Relaxed structures: Si/Si0.71875Ge0.28125 on Si0.4375Ge0.5625(110)

Each layer is strained to the substrate's lattice, and an alloy is one quasirandom cell.

Bulk Si0.71875Ge0.28125, strained in its (110) plane (9 Ge and 23 Si atoms), relaxed in r2SCAN+rVV10:
32
Lattice="7.856 0 0 0 11.11 0 0 0 7.715" pbc="T T T"
Si 3.949 0.025 0.979
Si 7.835 0.029 0.971
Si 1.993 4.141 0.969
Si 5.863 4.162 0.992
Ge 0.004 5.524 1.002
Si 3.925 5.522 0.954
Ge 1.967 9.761 0.994
Si 5.888 9.766 0.99
Si 3.931 1.401 2.895
Si 7.852 1.431 2.873
Si 1.978 2.761 2.889
Si 5.877 2.768 2.893
Ge 3.928 6.946 2.893
Si 0 6.992 2.898
Si 1.95 8.332 2.913
Si 5.906 8.355 2.89
Ge 0.004 0.003 4.815
Si 3.925 0.003 4.806
Si 1.989 4.135 4.818
Si 5.866 4.156 4.794
Ge -0.001 5.517 4.784
Si 3.928 5.517 4.834
Si 1.993 9.736 4.792
Si 5.864 9.743 4.798
Si 3.908 1.368 6.747
Ge 7.851 6.945 6.747
Ge 2.002 8.329 6.729
Si 0.021 1.4 6.77
Si 1.972 2.759 6.755
Ge 5.885 2.765 6.75
Si 3.932 6.895 6.752
Ge 5.853 8.352 6.755

A superlattice of the two layers (18 Ge and 110 Si atoms), relaxed in r2SCAN:
128
Lattice="7.856 0 0 0 11.11 0 0 0 30.6362" pbc="T T T"
Si 1.97 4.159 0.949
Si 3.923 0.004 0.962
Si 5.886 4.181 0.981
Si 0.004 5.515 0.992
Si 3.925 5.538 0.961
Si 1.971 9.749 0.984
Si 5.884 9.757 0.97
Si 0.005 11.105 0.956
Si 0 1.401 2.859
Si 3.928 1.407 2.863
Si 1.964 2.766 2.859
Si 5.891 2.767 2.868
Si 0.002 6.954 2.864
Si 3.926 6.959 2.853
Si 1.963 8.323 2.864
Si 5.893 8.325 2.853
Si 1.963 4.182 4.755
Si 5.893 4.181 4.763
Si 3.929 5.55 4.755
Si -0.001 5.55 4.765
Si 1.963 9.732 4.762
Si 5.892 9.73 4.758
Si 0 11.1 4.758
Si 3.928 11.098 4.757
Si 0 1.402 6.658
Si 3.928 1.401 6.657
Si 1.964 2.77 6.656
Si 5.891 2.77 6.66
Si 0 6.958 6.662
Si 3.928 6.956 6.658
Si 1.964 8.325 6.661
Si 5.892 8.325 6.661
Si 1.964 4.178 8.56
Si 5.892 4.178 8.56
Si 0 5.547 8.557
Si 3.928 5.547 8.558
Si 1.964 9.735 8.557
Si 5.892 9.735 8.561
Si 0 11.103 8.559
Si 3.928 11.104 8.56
Si 0 1.401 10.462
Si 3.928 1.403 10.461
Si 1.964 2.771 10.464
Si 5.892 2.769 10.461
Si 0.001 6.957 10.454
Si 3.927 6.957 10.457
Si 1.964 8.326 10.454
Si 5.892 8.325 10.462
Si 7.854 5.546 12.349
Si 1.965 4.18 12.368
Si 5.891 4.181 12.357
Si 3.93 5.548 12.357
Si 1.967 9.735 12.352
Si 5.89 9.736 12.362
Si 0 11.101 12.363
Si 3.928 11.103 12.361
Si 7.852 6.972 14.228
Si 1.966 8.312 14.234
Si 3.933 1.401 14.262
Si 7.851 1.407 14.259
Si 1.966 2.764 14.269
Si 5.89 2.772 14.256
Si 3.932 6.952 14.259
Si 5.89 8.333 14.267
Si 3.928 5.529 16.148
Si 3.954 0.011 16.175
Si 7.829 0.025 16.172
Si 1.987 4.157 16.178
Si 5.869 4.157 16.169
Ge 0 5.553 16.165
Ge 1.96 9.744 16.166
Si 5.896 9.74 16.176
Si 3.931 1.393 18.09
Si 7.852 1.429 18.072
Si 1.979 2.762 18.088
Si 5.877 2.768 18.082
Ge 3.93 6.941 18.097
Si 7.855 6.99 18.091
Si 1.951 8.332 18.106
Si 5.905 8.353 18.094
Ge 0.005 0.004 20.014
Si 3.925 0.006 20.006
Si 1.991 4.127 20.021
Si 5.865 4.15 19.989
Ge 0 5.51 19.976
Si 3.928 5.512 20.036
Si 1.994 9.736 19.988
Si 5.863 9.744 19.996
Si 3.907 1.365 21.95
Ge 5.885 2.762 21.948
Ge 7.851 6.941 21.942
Ge 2.004 8.328 21.927
Si 0.021 1.397 21.972
Si 1.972 2.756 21.958
Si 3.933 6.891 21.952
Ge 5.852 8.351 21.952
Si 3.95 0.022 23.895
Si 7.834 0.027 23.887
Si 1.994 4.138 23.884
Si 5.862 4.159 23.907
Ge 0.004 5.522 23.92
Si 3.925 5.52 23.87
Ge 1.967 9.758 23.913
Si 5.888 9.763 23.903
Si 3.931 1.397 25.811
Si 7.852 1.43 25.786
Si 1.979 2.758 25.801
Si 5.876 2.767 25.809
Ge 3.929 6.943 25.812
Si 7.855 6.989 25.82
Si 1.95 8.329 25.835
Si 5.906 8.354 25.804
Ge 0.004 0.003 27.728
Si 3.924 0 27.721
Si 1.989 4.131 27.727
Si 5.866 4.151 27.714
Ge 0.001 5.516 27.713
Si 1.991 9.731 27.717
Si 5.866 9.739 27.711
Si 3.926 5.514 27.753
Si 0.026 1.392 29.688
Si 3.901 1.364 29.662
Si 1.97 2.763 29.664
Ge 5.886 2.759 29.672
Ge 0 6.927 29.698
Si 3.928 6.896 29.669
Ge 2.001 8.342 29.673
Ge 5.855 8.342 29.663
